Relaxed structures: Sr0.5Ca0.5SnO3/PbTiO3 on SrTiO3(001)

Each layer is strained to the substrate's lattice, and an alloy is one ordered cell. In a superlattice, the layers' middles were held while the interfaces relaxed.

A superlattice of the two layers (Ca6O72Pb11Sn13Sr7Ti11), relaxed in r2SCAN:
120
Lattice="5.524 0 0 0 5.524 0 0 -0.0018 48.3968" pbc="T T T"
O 3.951 1.117 0.052
O 4.418 3.942 0.099
Pb 2.773 0.118 2.026
O 2.614 2.636 1.991
Pb 5.519 2.921 2.01
O 0.152 5.496 1.967
Ti 0.026 0.093 3.927
O 4.152 1.326 3.921
O 4.141 4.086 3.884
Ti 2.752 2.84 3.982
O 1.343 4.046 4.016
O 1.438 1.281 4.051
O 2.815 2.716 5.947
Pb 2.791 0.114 5.959
Pb 5.514 2.898 5.956
O 5.473 5.446 5.953
Ti 0 -0.001 7.928
O 4.038 1.275 7.93
O 1.276 1.485 7.925
Ti 2.762 2.761 7.928
O 4.248 4.037 7.93
O 1.486 4.247 7.925
O 0.004 -0.001 9.91
Pb 2.762 -0.001 9.91
Pb 0 2.761 9.91
O 2.758 2.761 9.91
O 1.486 1.275 11.894
O 4.248 1.485 11.889
Ti 2.762 2.761 11.892
O 1.276 4.037 11.894
O 4.038 4.247 11.889
Ti 0 5.523 11.892
Pb 0 2.761 13.874
O 2.766 2.761 13.874
Pb 2.762 5.523 13.874
O 5.52 5.523 13.874
O 1.241 1.484 15.823
O 1.398 4.212 15.835
O 4.015 1.307 15.855
Ti 2.832 2.75 15.854
O 4.151 4.097 15.885
Ti 0.08 5.517 15.852
O 5.492 0.051 17.831
Pb 0.171 2.708 17.822
O 2.626 2.753 17.828
Pb 2.938 5.496 17.818
O 4.041 4.211 19.73
O 4.091 1.396 19.763
Ti 2.851 2.767 19.82
Ti 0.057 5.506 19.823
O 1.329 1.391 19.92
O 1.319 4.147 19.864
Sr 2.776 0.033 21.703
Pb 0.066 2.729 21.736
O 2.865 2.784 21.779
O 5.352 5.493 21.779
O 1.043 1.696 23.674
O 1.717 4.462 23.689
Sn 2.757 2.744 23.877
Sn 0.009 5.49 23.871
O 3.826 1.049 23.957
O 4.441 3.824 24.24
O 0.297 0.208 25.917
Ca 0.03 2.562 25.911
O 2.358 2.733 25.921
Sr 2.81 5.354 25.897
O 4.466 3.824 27.561
O 3.846 1.076 27.745
Sn 2.779 2.76 27.959
Sn 0.001 5.517 27.958
O 1.684 4.429 28.167
O 1.081 1.681 28.339
Sr 2.721 0.187 29.99
O 3.225 2.768 29.996
Ca 0.02 2.958 29.985
O 5.184 5.288 29.994
O 1.078 1.679 31.625
O 1.672 4.428 31.795
Sn 2.762 2.76 32.03
Sn 0 5.522 32.03
O 3.852 1.093 32.266
O 4.446 3.841 32.436
O 0.346 0.227 34.076
Ca 5.505 2.558 34.076
O 2.301 2.755 34.076
Sr 2.805 5.331 34.076
O 4.446 3.841 35.717
O 3.852 1.093 35.886
Sn 0 -0.002 36.122
Sn 2.762 2.76 36.122
O 1.672 4.428 36.358
O 1.078 1.679 36.527
Sr 2.719 0.19 38.168
O 3.223 2.765 38.168
Ca 0.019 2.963 38.168
O 5.178 5.293 38.168
O 1.077 1.681 39.801
O 1.668 4.43 39.978
Sn 5.521 0.004 40.209
Sn 2.759 2.763 40.207
O 3.848 1.096 40.443
O 4.44 3.847 40.619
O 2.294 2.753 42.248
O 0.337 0.241 42.251
Ca 5.498 2.572 42.263
Sr 2.8 5.335 42.252
O 4.43 3.852 43.904
O 3.83 1.086 44.08
Sn 5.518 0.01 44.292
Sn 2.741 2.76 44.284
O 1.664 4.442 44.514
O 1.05 1.701 44.706
O 3.179 2.79 46.307
Sr 2.722 0.146 46.356
Ca 0.001 2.967 46.409
O 5.24 5.355 46.36
O 1.142 1.557 48.03
O 1.525 4.358 48.162
Ti 5.503 0.034 48.278
Sn 2.77 2.786 48.329
